Relaxed point defects in Na2LiGe3S4Se2 (P-1)

Each is one defect in a periodic cell, named by the atoms that it adds and removes. Nearby atoms may have rearranged, and its site needn't be the most stable one. Unless it was free, the lattice is the bulk crystal's, which may come from another functional.

S in place of one Li atom (Ge18Li5Na12S25Se12, charge +1), loosely relaxed in r2SCAN:
72
Lattice="-0.7456 -5.6322 -10.2447 -10.448 -7.9751 -0.0573 -10.7398 8.1786 -0.0742" pbc="T T T"
Na -11.531 2.466 -10.313
S -12.555 -11.093 -9.536
S -16.121 -2.958 -9.433
S -9.022 -2.981 -9.39
Se -17.333 -7.485 -9.302
Se -9.902 -7.449 -9.263
Ge -4.178 -3.743 -9.267
Ge -11.077 -3.584 -9.274
Ge -18.201 -3.547 -9.34
Se -14.002 0.501 -9.301
S -13.171 -8.428 -8.833
Li -16.721 -0.694 -8.38
Li -9.515 -0.703 -8.361
Ge -18.591 -5.696 -8.294
Ge -4.501 -5.895 -8.204
Ge -11.236 -5.762 -8.243
S -13.394 -6.444 -8.004
S -10.214 1.741 -7.874
S -6.572 -6.418 -7.826
Se -8.734 -10.4 -7.721
Se -5.47 -2.479 -7.703
Se -12.456 -2.395 -7.71
Na -7.889 -3.96 -6.871
Na -0.876 -3.949 -6.927
Na -15.089 -3.757 -6.862
S -3.384 -5.404 -6.269
S -17.515 -5.242 -6.32
S -10.383 -5.338 -6.196
S -11.943 -9.397 -5.865
S -8.573 -1.302 -5.877
S -15.712 -1.225 -5.943
Ge -18.821 -3.426 -5.789
Ge -4.684 -3.59 -5.712
Ge -11.705 -3.509 -5.696
Na -5.656 -6.78 -5.157
Na -9.34 1.326 -5.217
Na -12.607 -6.801 -5.141
Ge -17.366 -1.837 -4.674
Ge -3.182 -2.026 -4.616
Ge -10.208 -1.926 -4.625
S -10.043 3.94 -4.499
S -6.336 -4.169 -4.43
S -13.358 -4.106 -4.433
S -4.456 -0.187 -4.066
S -18.631 -0.017 -4.104
S -11.532 -0.163 -3.979
Na -14.177 -1.43 -3.642
Na -21.167 -1.482 -3.491
Na -6.949 -1.543 -3.449
Se -16.636 -3.043 -2.683
Se -13.314 4.914 -2.664
Se -9.492 -3.161 -2.638
S -15.422 0.954 -2.57
S -8.296 1.009 -2.565
S -11.744 -7.243 -2.499
Ge -17.497 0.438 -2.17
Li -8.892 3.506 -2.169
Li -5.313 -4.669 -2.083
Ge -3.388 0.24 -2.091
Ge -10.323 0.43 -2.131
Li -12.234 -4.898 -1.857
Se -7.962 -5.937 -1.078
Ge -17.871 -1.708 -1.107
Se -4.629 2.062 -1.114
Ge -3.787 -1.904 -1.032
Ge -10.422 -1.716 -1.023
Se -11.65 2.094 -1.048
S -5.873 -2.449 -0.897
S -9.488 5.642 -0.923
S -12.589 -2.351 -0.613
Na -6.95 0.184 -0.084
Na -14.178 0.322 -0.129

S in place of one Li atom (Ge18Li5Na12S25Se12, charge -1), loosely relaxed in r2SCAN:
72
Lattice="-0.7456 -5.6322 -10.2447 -10.448 -7.9751 -0.0573 -10.7398 8.1786 -0.0742" pbc="T T T"
Na -7.924 -5.686 -10.272
Na -14.853 -5.431 -10.322
Na -11.588 2.417 -10.184
S -12.67 -11.199 -9.849
Ge -4.379 -3.796 -9.503
S -9.002 -3.033 -9.457
S -16.124 -2.928 -9.458
Se -14.087 0.46 -9.397
Se -17.264 -7.419 -9.256
Se -10.264 -7.438 -9.32
Ge -11.088 -3.601 -9.311
Ge -18.194 -3.512 -9.291
Ge -4.606 -5.923 -8.327
Ge -11.564 -5.733 -8.254
Li -9.602 -0.796 -8.286
Li -16.718 -0.749 -8.297
Ge -18.537 -5.663 -8.234
S -12.39 -10.183 -8.103
S -13.634 -6.108 -7.868
Se -5.451 -2.455 -7.864
S -6.636 -6.513 -7.808
Se -12.277 -2.171 -7.771
S -10.148 1.753 -7.763
Se -19.404 -2.188 -7.695
Na -14.894 -3.728 -6.988
Na -7.87 -3.959 -6.924
Na -11.429 4.116 -6.678
S -3.375 -5.446 -6.458
S -10.429 -5.253 -6.304
S -17.398 -5.197 -6.298
Ge -4.504 -3.525 -5.921
S -8.529 -1.333 -5.889
S -15.604 -1.189 -5.878
Ge -11.695 -3.428 -5.767
Ge -18.697 -3.398 -5.709
S -11.608 -9.184 -5.467
Na -12.711 -6.665 -5.222
Na -5.594 -6.737 -5.155
Na -9.136 1.31 -5.136
Ge -3.017 -1.99 -4.699
S -6.152 -4.073 -4.58
Ge -10.219 -1.879 -4.648
Ge -17.25 -1.803 -4.611
S -13.378 -4 -4.528
S -9.854 3.926 -4.348
S -4.472 -0.27 -4.211
S -18.584 -0.017 -4.055
S -11.473 -0.025 -4.14
Na -6.969 -1.595 -3.473
Na -14.002 -1.378 -3.497
Na -21.084 -1.514 -3.227
Se -13.37 4.859 -2.729
Se -9.596 -3.088 -2.635
Se -16.557 -2.98 -2.602
S -8.315 0.862 -2.497
S -15.423 1.043 -2.537
S -11.924 -7.094 -2.427
Li -5.204 -4.621 -2.218
Ge -3.525 0.212 -2.195
Ge -10.405 0.392 -2.15
Li -12.356 -4.485 -2.145
Ge -17.479 0.491 -2.12
Li -8.861 3.341 -1.867
Se -4.996 1.841 -1.236
Ge -3.861 -1.941 -1.132
Ge -10.852 -1.732 -1.073
Se -11.574 2.238 -1.144
Se -8.022 -5.952 -1.002
S -5.935 -2.521 -0.97
S -12.932 -2.268 -1.036
Ge -17.807 -1.657 -1.039
S -9.42 5.672 -0.785

S in place of one Li atom (Ge18Li5Na12S25Se12, charge -3), relaxed in r2SCAN:
72
Lattice="-0.7456 -5.6322 -10.2447 -10.448 -7.9751 -0.0573 -10.7398 8.1786 -0.0742" pbc="T T T"
S -12.411 -11.203 -9.475
Ge -10.93 -3.648 -9.451
S -8.858 -3.028 -9.527
Se -10.219 -7.784 -9.408
Se -17.411 -7.395 -9.366
S -16.203 -2.893 -9.424
Ge -18.361 -3.268 -9.277
Ge -4.021 -3.732 -9.187
Se -13.966 0.496 -9.175
Li -9.498 -0.633 -8.684
Ge -11.284 -5.836 -8.474
Ge -18.626 -5.572 -8.415
S -13.52 -5.793 -8.254
Li -16.573 -0.708 -8.239
Ge -4.464 -5.87 -8.128
Se -12.265 -2.345 -7.922
S -10.225 1.792 -7.893
S -6.539 -6.42 -7.759
S -14.288 -7.568 -7.656
Se -5.35 -2.48 -7.624
Se -19.419 -2.178 -7.429
Na -15.008 -3.757 -7.002
Na -7.854 -3.968 -6.927
Na -0.785 -3.986 -6.877
S -17.436 -5.315 -6.466
S -10.388 -5.392 -6.403
S -3.373 -5.444 -6.161
S -8.54 -1.379 -5.999
Ge -11.695 -3.56 -5.897
S -15.543 -1.26 -5.898
S -11.808 -9.557 -5.651
Ge -18.643 -3.57 -5.651
Ge -4.655 -3.615 -5.61
Na -12.743 -6.899 -5.392
Na -9.165 1.223 -5.287
Na -16.441 1.32 -5.136
Ge -10.236 -1.962 -4.79
S -13.363 -4.172 -4.67
Ge -17.176 -1.993 -4.629
Ge -3.111 -2.095 -4.486
S -6.356 -4.192 -4.405
S -9.851 3.746 -4.35
S -18.615 -0.313 -4.263
S -11.457 -0.113 -4.182
S -4.399 -0.265 -3.935
Na -14.045 -1.479 -3.513
Na -6.965 -1.651 -3.411
Na -21.041 -1.639 -3.409
Se -9.577 -3.18 -2.816
S -11.669 -7.149 -2.599
Se -16.535 -3.115 -2.623
S -8.228 0.755 -2.565
S -15.654 0.95 -2.519
Se -13.252 4.882 -2.524
Ge -10.316 0.276 -2.218
Ge -17.905 0.693 -2.232
Ge -3.246 0.252 -2.032
Li -8.824 3.375 -2.024
Li -12.289 -4.732 -1.907
Li -5.493 -4.807 -1.711
Se -11.45 2.148 -1.256
Ge -10.784 -1.878 -1.181
Ge -17.901 -1.583 -1.236
S -12.868 -2.39 -1.125
Se -4.538 2.013 -1.014
S -5.771 -2.366 -0.856
Ge -3.68 -1.867 -0.942
S -9.495 5.577 -0.874
Se -8.199 -4.942 -0.609
Na -10.264 -7.848 -0.17
Na -14.423 0.047 -0.228
Na -6.99 0.043 -0.051

S in place of one Ge atom (Ge17Li6Na12S25Se12, charge +2), relaxed in r2SCAN:
72
Lattice="-0.7456 -5.6322 -10.2447 -10.448 -7.9751 -0.0573 -10.7398 8.1786 -0.0742" pbc="T T T"
Na -7.815 -5.551 -10.281
Na -14.983 -5.531 -10.308
S -12.399 -11.051 -9.479
S -16.127 -2.963 -9.475
S -9.118 -3.017 -9.46
Se -17.327 -7.493 -9.288
Se -10.325 -7.485 -9.328
Ge -3.994 -3.737 -9.29
Ge -18.21 -3.553 -9.345
Ge -11.2 -3.545 -9.308
Se -13.868 0.552 -9.22
Li -13.122 -8.656 -8.879
Li -9.601 -0.741 -8.353
Ge -18.569 -5.704 -8.278
Ge -11.579 -5.735 -8.277
Ge -4.425 -5.857 -8.2
Li -16.73 -0.769 -8.228
S -13.62 -6.347 -7.866
S -10.19 1.731 -7.867
S -6.49 -6.34 -7.794
Se -8.683 -10.356 -7.713
Se -5.245 -2.332 -7.717
Se -12.435 -2.243 -7.73
Na -14.97 -3.85 -6.954
Na -11.493 4.108 -7.012
Na -7.944 -3.875 -6.941
S -10.452 -5.285 -6.34
S -17.481 -5.224 -6.325
S -3.314 -5.341 -6.22
S -15.627 -1.257 -5.906
S -8.562 -1.306 -5.874
S -12.099 -9.522 -5.774
Ge -4.718 -3.639 -5.812
Ge -11.735 -3.468 -5.751
Ge -18.763 -3.402 -5.785
Na -12.671 -6.703 -5.211
Na -9.281 1.343 -5.208
Na -16.328 1.38 -5.181
Ge -17.289 -1.857 -4.653
Ge -10.262 -1.874 -4.668
S -3.15 -2.084 -4.572
S -13.382 -4.099 -4.493
S -10.009 3.981 -4.514
S -6.228 -4.061 -4.399
S -11.569 -0.048 -4.159
S -4.345 -0.451 -4.054
S -18.584 -0.042 -4.115
Na -14.089 -1.474 -3.491
Na -21.038 -1.508 -3.392
Na -7.072 -1.55 -3.37
S -11.634 -7.238 -2.584
Se -16.638 -3.086 -2.648
Se -9.61 -3.054 -2.636
S -15.416 0.942 -2.538
S -8.426 0.97 -2.506
Se -13.092 4.641 -2.469
Li -12.316 -4.599 -2.17
Ge -17.489 0.422 -2.16
Ge -10.508 0.467 -2.207
Li -8.814 3.487 -2.102
Ge -3.177 0.093 -2.044
Li -15.928 3.316 -1.744
Se -7.966 -5.939 -1.09
Ge -17.859 -1.723 -1.09
Ge -10.862 -1.701 -1.116
Se -4.516 1.877 -1.125
Se -11.853 2.178 -1.083
S -12.926 -2.358 -0.998
Ge -3.633 -2.073 -0.957
S -5.743 -2.463 -0.881
S -9.481 5.643 -0.88
Na -21.07 0.239 -0.153

S in place of one Ge atom (Ge17Li6Na12S25Se12, charge -2), relaxed in r2SCAN:
72
Lattice="-0.7456 -5.6322 -10.2447 -10.448 -7.9751 -0.0573 -10.7398 8.1786 -0.0742" pbc="T T T"
S -12.373 -11.153 -9.626
S -16.143 -2.974 -9.516
Ge -18.204 -3.595 -9.365
S -9 -3.062 -9.386
Se -17.352 -7.545 -9.315
Ge -11.073 -3.661 -9.266
Se -14.047 0.634 -9.313
Se -10.322 -7.599 -9.224
Ge -4.009 -3.674 -9.221
Li -13.178 -8.765 -8.59
Li -5.938 -8.706 -8.6
Ge -18.584 -5.741 -8.303
Li -9.614 -0.83 -8.272
Ge -11.539 -5.792 -8.218
Ge -4.397 -5.778 -8.116
S -13.653 -6.193 -7.956
S -10.204 1.7 -7.874
Se -8.714 -10.433 -7.755
S -6.491 -6.26 -7.724
Se -12.307 -2.273 -7.732
Se -5.019 -2.227 -7.575
Na -0.805 -3.934 -6.971
Na -14.946 -3.792 -6.974
Na -7.651 -3.816 -6.844
S -11.947 -9.254 -6.504
S -10.46 -5.369 -6.253
S -17.492 -5.251 -6.346
S -3.191 -5.396 -6.218
S -8.571 -1.344 -5.853
S -15.638 -1.225 -5.91
Ge -18.78 -3.425 -5.814
Ge -11.711 -3.533 -5.718
Ge -4.2 -3.41 -5.607
Na -12.986 -6.937 -5.264
Na -9.293 1.293 -5.177
Na -5.542 -6.696 -5.101
S -2.486 -2.14 -4.851
Ge -17.31 -1.849 -4.697
Ge -10.224 -1.976 -4.601
S -13.406 -4.112 -4.527
S -10.013 3.949 -4.529
S -5.917 -3.936 -4.383
S -18.621 -0.062 -4.123
S -11.519 -0.162 -4.042
S -4.951 0.487 -3.955
Na -14.079 -1.567 -3.458
Na -6.851 -1.455 -3.425
Na -11.049 6.242 -3.214
Se -16.679 -3.116 -2.699
S -11.916 -7.313 -2.638
Se -9.503 -3.155 -2.612
S -15.446 0.893 -2.533
S -8.356 0.888 -2.505
Ge -3.619 0.243 -2.274
Ge -17.52 0.374 -2.176
Se -13.417 4.555 -2.154
Ge -10.397 0.315 -2.086
Li -8.97 3.368 -2.105
Li -12.435 -4.909 -1.897
Li -5.029 -4.656 -1.852
Se -8.032 -6.05 -1.072
Ge -3.856 -1.912 -1.11
Ge -17.895 -1.776 -1.118
Ge -10.785 -1.841 -1.06
Se -11.605 2.11 -1.075
S -12.874 -2.415 -0.942
Se -4.596 2.09 -0.919
S -9.515 5.579 -0.894
S -5.969 -2.415 -0.766
Na -0.14 -0.087 -0.078
Na -14.086 0.199 -0.146
Na -6.94 0.159 -0.048

S in place of one Ge atom (Ge17Li6Na12S25Se12, charge -4), loosely relaxed in r2SCAN:
72
Lattice="-0.7456 -5.6322 -10.2447 -10.448 -7.9751 -0.0573 -10.7398 8.1786 -0.0742" pbc="T T T"
Na -7.743 -5.695 -10.279
Na -15.086 -5.375 -10.301
Na -11.815 2.155 -10.178
S -12.475 -11.117 -9.468
S -9.062 -3.161 -9.471
Se -10.229 -7.73 -9.357
Se -17.406 -7.331 -9.363
Ge -11.139 -3.774 -9.36
Ge -4.101 -3.801 -9.269
Ge -18.225 -3.132 -9.271
S -16.057 -2.835 -9.23
Li -9.494 -0.59 -8.712
Ge -18.597 -5.466 -8.454
Se -13.549 0.475 -8.42
Li -13.067 -8.933 -8.268
Ge -11.513 -5.936 -8.318
Ge -4.353 -5.998 -8.22
Li -16.037 -0.652 -8.105
S -13.602 -6.388 -7.897
S -10.182 1.861 -7.915
S -6.46 -6.495 -7.811
Se -12.451 -2.477 -7.832
Se -5.392 -2.354 -7.841
Se -19.463 -2.175 -7.449
Na -7.877 -4.001 -6.99
Na -14.973 -3.901 -6.856
Na -11.575 4.161 -6.836
S -17.449 -5.301 -6.452
S -10.423 -5.402 -6.352
S -3.45 -5.208 -6.206
S -12.023 -9.368 -5.955
S -8.625 -1.335 -6.02
Ge -11.739 -3.585 -5.811
Ge -4.763 -3.461 -5.753
S -15.46 -1.274 -5.752
Ge -18.635 -3.514 -5.667
Na -9.255 1.284 -5.309
Na -12.657 -6.795 -5.157
Na -16.33 1.376 -5.157
Ge -10.281 -1.946 -4.77
Ge -3.193 -2.087 -4.586
Ge -17.191 -1.936 -4.6
S -13.342 -4.167 -4.483
S -6.457 -4.119 -4.545
S -9.861 3.825 -4.376
S -18.615 -0.248 -4.236
S -4.495 -0.185 -4.051
S -11.534 -0.12 -4.149
Na -21.219 -1.655 -3.474
Na -7.025 -1.561 -3.534
Na -14.104 -1.444 -3.336
Se -13.253 4.664 -3.018
Se -9.594 -3.163 -2.788
Se -16.598 -3.052 -2.573
S -8.324 0.825 -2.565
S -11.807 -7.338 -2.434
S -15.643 1.059 -2.446
Li -5.025 -4.498 -2.222
Ge -10.397 0.306 -2.198
Ge -17.908 0.865 -2.207
Ge -3.485 0.228 -2.093
Li -8.835 3.429 -2.044
Li -12.363 -4.837 -1.711
Ge -17.946 -1.466 -1.246
Se -11.641 2.076 -1.176
S -5.755 -2.295 -1.114
Ge -10.765 -1.856 -1.146
Se -4.543 2.172 -1.119
S -12.854 -2.383 -0.967
S -9.497 5.567 -0.884
Se -7.913 -4.708 -0.666
S -3.947 -1.435 -0.678

S in place of one Ge atom (Ge17Li6Na12S25Se12, charge +1, atomic moments summing to 0.7 μB), relaxed in r2SCAN:
72
Lattice="-0.7456 -5.6322 -10.2447 -10.448 -7.9751 -0.0573 -10.7398 8.1786 -0.0742" pbc="T T T"
Na -14.909 -5.503 -10.317
Na -7.789 -5.537 -10.254
S -12.407 -11.103 -9.592
S -16.117 -2.96 -9.47
S -9.051 -3.038 -9.445
Se -10.317 -7.569 -9.269
Se -17.342 -7.477 -9.302
Ge -4.02 -3.726 -9.335
Ge -11.122 -3.621 -9.291
Ge -18.201 -3.545 -9.348
Se -13.914 0.595 -9.176
Li -13.168 -8.724 -8.722
Li -9.602 -0.757 -8.364
Ge -11.537 -5.773 -8.25
Ge -18.575 -5.69 -8.281
Li -16.706 -0.688 -8.298
Ge -4.44 -5.801 -8.168
S -13.612 -6.283 -7.877
S -10.195 1.74 -7.872
Se -5.238 -2.268 -7.793
Se -8.681 -10.355 -7.719
S -6.502 -6.295 -7.743
Se -12.368 -2.281 -7.743
Na -0.761 -4.011 -6.994
Na -14.954 -3.815 -6.951
Na -7.903 -3.865 -6.91
S -10.426 -5.318 -6.298
S -17.493 -5.214 -6.319
S -3.302 -5.234 -6.233
S -12.213 -9.35 -6.14
S -8.552 -1.305 -5.87
S -15.645 -1.226 -5.904
Ge -4.661 -3.479 -5.816
Ge -18.78 -3.393 -5.786
Ge -11.706 -3.492 -5.743
Na -12.685 -6.664 -5.216
Na -9.306 1.325 -5.196
Na -5.565 -6.734 -5.072
Ge -10.227 -1.919 -4.651
S -3.12 -1.93 -4.74
Ge -17.311 -1.832 -4.659
S -13.373 -4.084 -4.487
S -10.042 3.975 -4.539
S -6.19 -3.986 -4.432
S -4.398 -0.352 -4.157
S -11.537 -0.116 -4.097
S -18.61 -0.03 -4.105
Na -14.082 -1.497 -3.46
Na -21.187 -1.596 -3.406
Na -7.046 -1.55 -3.333
Se -16.655 -3.073 -2.663
S -11.685 -7.312 -2.63
Se -9.582 -3.137 -2.637
S -15.429 0.932 -2.519
S -8.373 0.913 -2.504
Ge -17.509 0.426 -2.153
Se -13.207 4.546 -2.235
Li -12.336 -4.689 -2.105
Ge -3.258 0.062 -2.11
Ge -10.434 0.347 -2.15
Li -8.887 3.437 -2.087
Li -15.733 3.392 -1.768
Se -4.541 1.885 -1.161
Se -7.991 -5.957 -1.068
Ge -10.823 -1.801 -1.082
Ge -17.885 -1.724 -1.099
Se -11.731 2.055 -1.057
S -12.904 -2.399 -0.948
Ge -3.69 -2.052 -0.924
S -9.5 5.612 -0.886
S -5.811 -2.433 -0.79
Na -21.137 0.17 -0.17

S in place of one Ge atom (Ge17Li6Na12S25Se12, charge -1, atomic moments summing to 0.6 μB), relaxed in r2SCAN:
72
Lattice="-0.7456 -5.6322 -10.2447 -10.448 -7.9751 -0.0573 -10.7398 8.1786 -0.0742" pbc="T T T"
Na -7.718 -5.499 -10.273
S -12.364 -11.143 -9.63
S -16.126 -2.991 -9.498
Ge -18.197 -3.587 -9.363
S -9.003 -3.07 -9.373
Se -17.347 -7.526 -9.316
Ge -11.078 -3.66 -9.26
Ge -3.998 -3.684 -9.255
Se -13.994 0.611 -9.29
Se -10.304 -7.6 -9.225
Li -13.145 -8.785 -8.649
Li -5.931 -8.741 -8.558
Ge -18.577 -5.731 -8.297
Li -9.608 -0.834 -8.269
Ge -11.524 -5.797 -8.212
Ge -4.392 -5.785 -8.142
S -13.619 -6.273 -7.902
S -10.195 1.687 -7.883
Se -8.698 -10.409 -7.75
S -6.471 -6.274 -7.732
Se -12.327 -2.284 -7.73
Se -5.079 -2.236 -7.648
Na -0.75 -4.053 -7.048
Na -14.947 -3.813 -6.959
Na -7.737 -3.855 -6.844
S -11.996 -9.393 -6.376
S -17.499 -5.244 -6.333
S -10.451 -5.366 -6.24
S -3.204 -5.324 -6.222
S -15.644 -1.234 -5.903
Ge -18.788 -3.417 -5.81
S -8.56 -1.337 -5.849
Ge -11.706 -3.52 -5.716
Ge -4.348 -3.421 -5.67
Na -12.914 -6.79 -5.215
Na -9.291 1.299 -5.177
Na -5.542 -6.724 -5.096
S -2.773 -1.937 -4.818
Ge -17.317 -1.849 -4.687
Ge -10.22 -1.958 -4.605
S -10.051 3.962 -4.556
S -13.394 -4.089 -4.503
S -6.006 -3.965 -4.404
S -18.63 -0.06 -4.116
S -11.518 -0.147 -4.044
S -4.871 0.305 -3.985
Na -14.081 -1.545 -3.452
Na -6.91 -1.489 -3.371
Na -10.951 6.325 -3.297
Se -16.682 -3.102 -2.688
S -11.881 -7.305 -2.635
Se -9.514 -3.146 -2.61
S -15.446 0.903 -2.526
S -8.353 0.904 -2.5
Se -13.371 4.614 -2.277
Ge -3.569 0.239 -2.235
Ge -17.523 0.386 -2.168
Ge -10.398 0.33 -2.093
Li -8.983 3.388 -2.113
Li -12.386 -4.847 -1.925
Li -5.016 -4.681 -1.871
Se -8.023 -6.026 -1.066
Ge -3.809 -1.906 -1.078
Ge -17.904 -1.764 -1.112
Ge -10.781 -1.824 -1.057
Se -11.609 2.112 -1.062
Se -4.583 2.08 -0.962
S -12.867 -2.41 -0.93
S -9.521 5.58 -0.903
S -5.91 -2.438 -0.757
Na -0.096 -0.1 -0.082
Na -14.107 0.16 -0.102

S in place of one Se atom (Ge18Li6Na12S25Se11, charge -2), relaxed in r2SCAN:
72
Lattice="-0.7456 -5.6322 -10.2447 -10.448 -7.9751 -0.0573 -10.7398 8.1786 -0.0742" pbc="T T T"
Na -11.206 -13.545 -10.3
Na -7.972 -5.697 -10.188
Se -10.161 -8.618 -9.728
S -9.033 -2.972 -9.462
S -12.532 -11.165 -9.42
S -16.129 -2.949 -9.444
Ge -4.158 -3.737 -9.266
Ge -18.213 -3.505 -9.286
Se -14.021 0.542 -9.304
Se -17.353 -7.437 -9.243
Ge -11.063 -3.829 -9.192
Li -12.725 -8.738 -8.636
Li -9.719 -0.795 -8.338
Li -16.704 -0.743 -8.265
Ge -11.055 -6.1 -8.168
Ge -4.555 -5.873 -8.204
Ge -18.606 -5.664 -8.24
S -13.32 -6.348 -7.98
Se -12.449 -2.261 -7.871
S -6.606 -6.43 -7.766
S -10.239 1.815 -7.821
Se -5.388 -2.385 -7.709
Se -19.371 -2.165 -7.654
Na -14.907 -3.931 -7.046
Na -0.805 -3.943 -6.861
Na -7.968 -3.82 -6.902
S -3.403 -5.394 -6.27
S -17.471 -5.244 -6.289
S -10.422 -5.034 -6.125
S -8.677 -1.192 -5.98
S -11.904 -9.374 -5.861
S -15.63 -1.227 -5.896
Ge -11.857 -3.34 -5.821
Ge -4.653 -3.55 -5.722
Ge -18.726 -3.419 -5.677
Na -12.637 -6.67 -5.295
Na -5.628 -6.772 -5.109
Na -9.285 1.365 -5.081
Ge -10.391 -1.772 -4.766
S -13.517 -4.041 -4.576
Ge -3.148 -1.998 -4.609
Ge -17.255 -1.826 -4.593
S -6.323 -4.11 -4.465
S -9.967 3.967 -4.41
S -4.455 -0.185 -4.079
S -18.572 -0.011 -4.058
S -11.534 0.036 -3.953
Na -7.078 -1.565 -3.454
Na -21.112 -1.421 -3.478
Na -14.026 -1.429 -3.471
Se -9.64 -3.189 -2.991
Se -13.247 4.957 -2.663
S -11.767 -7.106 -2.562
Se -16.535 -2.954 -2.579
S -15.419 1.037 -2.514
S -8.298 0.81 -2.445
Li -12.404 -4.57 -2.338
Ge -3.377 0.298 -2.117
Ge -17.494 0.52 -2.089
Li -5.299 -4.668 -2.009
Ge -10.356 0.232 -1.985
Li -9.062 3.227 -1.622
Ge -10.698 -2.074 -1.153
S -12.856 -2.453 -1.074
Ge -3.762 -1.85 -1.06
Ge -17.859 -1.648 -1.056
Se -4.673 2.025 -1.079
Se -8.007 -5.829 -1.008
S -11.445 1.962 -1.024
S -5.835 -2.427 -0.92
S -9.495 5.732 -0.898
Na -13.832 0.189 -0.124

S in place of one Se atom (Ge18Li6Na12S25Se11, charge -1, atomic moments summing to 0.6 μB), loosely relaxed in r2SCAN:
72
Lattice="-0.7456 -5.6322 -10.2447 -10.448 -7.9751 -0.0573 -10.7398 8.1786 -0.0742" pbc="T T T"
Na -11.189 -13.582 -10.294
Na -7.833 -5.581 -10.285
S -9.065 -3.043 -9.484
S -12.451 -11.115 -9.42
Se -10.253 -7.933 -9.411
S -16.107 -2.956 -9.449
Se -17.337 -7.476 -9.285
Ge -11.151 -3.707 -9.301
Ge -4.077 -3.716 -9.251
Ge -18.184 -3.539 -9.317
Se -13.978 0.533 -9.282
Li -12.943 -8.754 -8.56
Ge -11.42 -5.926 -8.261
Ge -18.571 -5.693 -8.265
Li -9.627 -0.79 -8.346
Li -16.674 -0.737 -8.279
Ge -4.478 -5.86 -8.194
S -13.564 -6.334 -7.9
S -6.546 -6.396 -7.811
Se -12.404 -2.24 -7.761
S -10.198 1.762 -7.842
Se -8.673 -10.387 -7.667
Se -5.329 -2.377 -7.698
Na -14.928 -3.863 -6.971
Na -7.922 -3.905 -6.927
Na -0.809 -3.983 -6.843
S -17.465 -5.247 -6.309
S -10.431 -5.244 -6.253
S -3.368 -5.394 -6.241
S -11.922 -9.379 -5.862
S -15.629 -1.254 -5.908
S -8.602 -1.295 -5.932
Ge -11.752 -3.453 -5.78
Ge -4.641 -3.562 -5.694
Ge -18.765 -3.436 -5.734
Na -12.673 -6.724 -5.232
Na -9.274 1.324 -5.155
Na -5.614 -6.794 -5.139
Ge -10.298 -1.873 -4.704
Ge -3.146 -2.006 -4.582
Ge -17.287 -1.852 -4.645
S -13.419 -4.078 -4.524
S -6.324 -4.149 -4.463
S -9.987 3.937 -4.446
S -18.583 -0.028 -4.097
S -11.529 -0.046 -4.051
S -4.448 -0.195 -4.036
Na -21.114 -1.453 -3.484
Na -14.039 -1.468 -3.476
Na -7.028 -1.578 -3.442
Se -9.603 -3.157 -2.767
Se -16.58 -3.011 -2.633
Se -13.248 4.947 -2.644
S -11.736 -7.138 -2.529
S -8.328 0.846 -2.506
S -15.416 0.998 -2.539
Li -12.361 -4.595 -2.217
Ge -10.402 0.335 -2.088
Ge -3.349 0.281 -2.081
Ge -17.485 0.461 -2.144
Li -5.304 -4.678 -2.037
Li -9.007 3.28 -1.74
Ge -10.771 -1.874 -1.114
Ge -17.861 -1.693 -1.088
S -11.498 2.061 -1.118
Se -4.609 2.051 -1.054
Se -7.968 -5.907 -1.047
S -12.879 -2.402 -0.989
Ge -3.749 -1.87 -1.026
S -5.83 -2.438 -0.908
S -9.491 5.69 -0.901
Na -14.024 0.204 -0.107
